Relaxed surfaces of OBi2S2 (P4/nmm)

Miller indices refer to the conventional cell with roughly a = 4.0 Å, c = 13.7 Å. A slab's termination, or an adsorbate's site, needn't be the most stable one. Unless it was free, the lattice is the bulk crystal's, which may come from another functional.

A (001) slab (4 Bi, 2 O and 4 S atoms), relaxed in r2SCAN+rVV10:
10
Lattice="3.948 0 0 0 3.948 0 0 0 25.3776" pbc="T T F"
S 0.987 0.987 7.261
Bi 2.961 2.961 7.611
S 2.961 2.961 10.094
Bi 0.987 0.987 11.438
O 2.961 0.987 12.689
O 0.987 2.961 12.689
Bi 2.961 2.961 13.94
S 0.987 0.987 15.283
Bi 0.987 0.987 17.767
S 2.961 2.961 18.116
